Relaxed structures: Ba2Pt2Pd2Sb3

In Ba2Pt2Pd2Sb3, every Pt atom was replaced by Ni or Ag. Each began in the structure of Ba2Pt2Pd2Sb3, and the atoms and the lattice relaxed within its symmetry.

Ba2Pt2Pd2Sb3 (I-4m2), relaxed in vdW-DF2 (SIESTA):
{"group": "I-4m2", "cell": {"a": 4.794, "c": 22.911}, "sites": [["Ba", "4e", 0, 0, 0.3698], ["Pd", "4f", 0, 0.5, 0.5002], ["Pt", "4e", 0, 0, 0.1906], ["Sb", "2d", 0, 0.5, 0.75], ["Sb", "4e", 0, 0, 0.071]]}

Ba2Ni2Pd2Sb3 (I-4m2), relaxed in PBEsol (our DFT code):
{"group": "I-4m2", "cell": {"a": 4.526, "c": 20.736}, "sites": [["Ba", "4e", 0, 0, 0.1305], ["Ni", "4e", 0, 0, 0.3047], ["Pd", "4f", 0, 0.5, 0.5], ["Sb", "2c", 0, 0.5, 0.25], ["Sb", "4e", 0, 0, 0.4255]]}

Ba2Ni2Pd2Sb3 (I-4m2), relaxed in HSE06 (our DFT code):
{"group": "I-4m2", "cell": {"a": 4.611, "c": 20.616}, "sites": [["Ba", "4e", 0, 0, 0.1302], ["Ni", "4e", 0, 0, 0.3032], ["Pd", "4f", 0, 0.5, 0.5003], ["Sb", "2c", 0, 0.5, 0.25], ["Sb", "4e", 0, 0, 0.426]]}

Ba2Ni2Pd2Sb3 (I-4m2), relaxed in vdW-DF2 (SIESTA):
{"group": "I-4m2", "cell": {"a": 4.811, "c": 21.511}, "sites": [["Ba", "4e", 0, 0, 0.3726], ["Ni", "4e", 0, 0, 0.1979], ["Pd", "4f", 0, 0.5, 0.5004], ["Sb", "2d", 0, 0.5, 0.75], ["Sb", "4e", 0, 0, 0.0773]]}

Ba2Ag2Pd2Sb3 (I-4m2), relaxed in PBEsol (our DFT code):
{"group": "I-4m2", "cell": {"a": 4.638, "c": 22.029}, "sites": [["Ag", "4e", 0, 0, 0.1923], ["Ba", "4e", 0, 0, 0.3764], ["Pd", "4f", 0, 0.5, 0.5], ["Sb", "2d", 0, 0.5, 0.75], ["Sb", "4e", 0, 0, 0.0674]]}

Ba2Ag2Pd2Sb3 (I-4m2), relaxed in OFR2 (VASP):
{"group": "I-4m2", "cell": {"a": 4.648, "c": 22.093}, "sites": [["Ag", "4e", 0, 0, 0.3077], ["Ba", "4e", 0, 0, 0.1238], ["Pd", "4f", 0, 0.5, 0.0002], ["Sb", "2c", 0, 0.5, 0.25], ["Sb", "4e", 0, 0, 0.4325]]}

Ba2Ag2Pd2Sb3 (I-4m2), relaxed in HSE06 (our DFT code):
{"group": "I-4m2", "cell": {"a": 4.709, "c": 22.279}, "sites": [["Ag", "4e", 0, 0, 0.3071], ["Ba", "4e", 0, 0, 0.1235], ["Pd", "4f", 0, 0.5, 0.0001], ["Sb", "2c", 0, 0.5, 0.25], ["Sb", "4e", 0, 0, 0.4336]]}

Ba2Ag2Pd2Sb3 (I-4m2), relaxed in vdW-DF2 (SIESTA):
{"group": "I-4m2", "cell": {"a": 4.939, "c": 23.166}, "sites": [["Ag", "4e", 0, 0, 0.3057], ["Ba", "4e", 0, 0, 0.1196], ["Pd", "4f", 0, 0.5, 0.0008], ["Sb", "2c", 0, 0.5, 0.25], ["Sb", "4e", 0, 0, 0.4311]]}

Ba2Ni2Pd2Sb3 (I-4m2), held on the lattice of Ba2Pt2Pd2Sb3, relaxed in r2SCAN (our DFT code):
{"group": "I-4m2", "cell": {"a": 4.587, "c": 21.912}, "sites": [["Ba", "4e", 0, 0, 0.3691], ["Ni", "4e", 0, 0, 0.1919], ["Pd", "4f", 0, 0.5, 0.5002], ["Sb", "2d", 0, 0.5, 0.75], ["Sb", "4e", 0, 0, 0.0722]]}

Ba2Ni2Pd2Sb3 (I-4m2), held on the lattice of Ba2Pt2Pd2Sb3, relaxed in PBEsol (our DFT code):
{"group": "I-4m2", "cell": {"a": 4.52, "c": 21.844}, "sites": [["Ba", "4e", 0, 0, 0.1313], ["Ni", "4e", 0, 0, 0.3086], ["Pd", "4f", 0, 0.5, 0.0001], ["Sb", "2c", 0, 0.5, 0.25], ["Sb", "4e", 0, 0, 0.4277]]}

Ba2Ni2Pd2Sb3 (I-4m2), held on the lattice of Ba2Pt2Pd2Sb3, relaxed in HSE06 (our DFT code):
{"group": "I-4m2", "cell": {"a": 4.593, "c": 21.74}, "sites": [["Ba", "4e", 0, 0, 0.3689], ["Ni", "4e", 0, 0, 0.1926], ["Pd", "4f", 0, 0.5, 0.0001], ["Sb", "2d", 0, 0.5, 0.75], ["Sb", "4e", 0, 0, 0.0715]]}

Ba2Ni2Pd2Sb3 (I-4m2), held on the lattice of Ba2Pt2Pd2Sb3, relaxed in vdW-DF2 (SIESTA):
{"group": "I-4m2", "cell": {"a": 4.794, "c": 22.911}, "sites": [["Ba", "4e", 0, 0, 0.1292], ["Ni", "4e", 0, 0, 0.3074], ["Pd", "4f", 0, 0.5, 0.0005], ["Sb", "2c", 0, 0.5, 0.25], ["Sb", "4e", 0, 0, 0.4247]]}
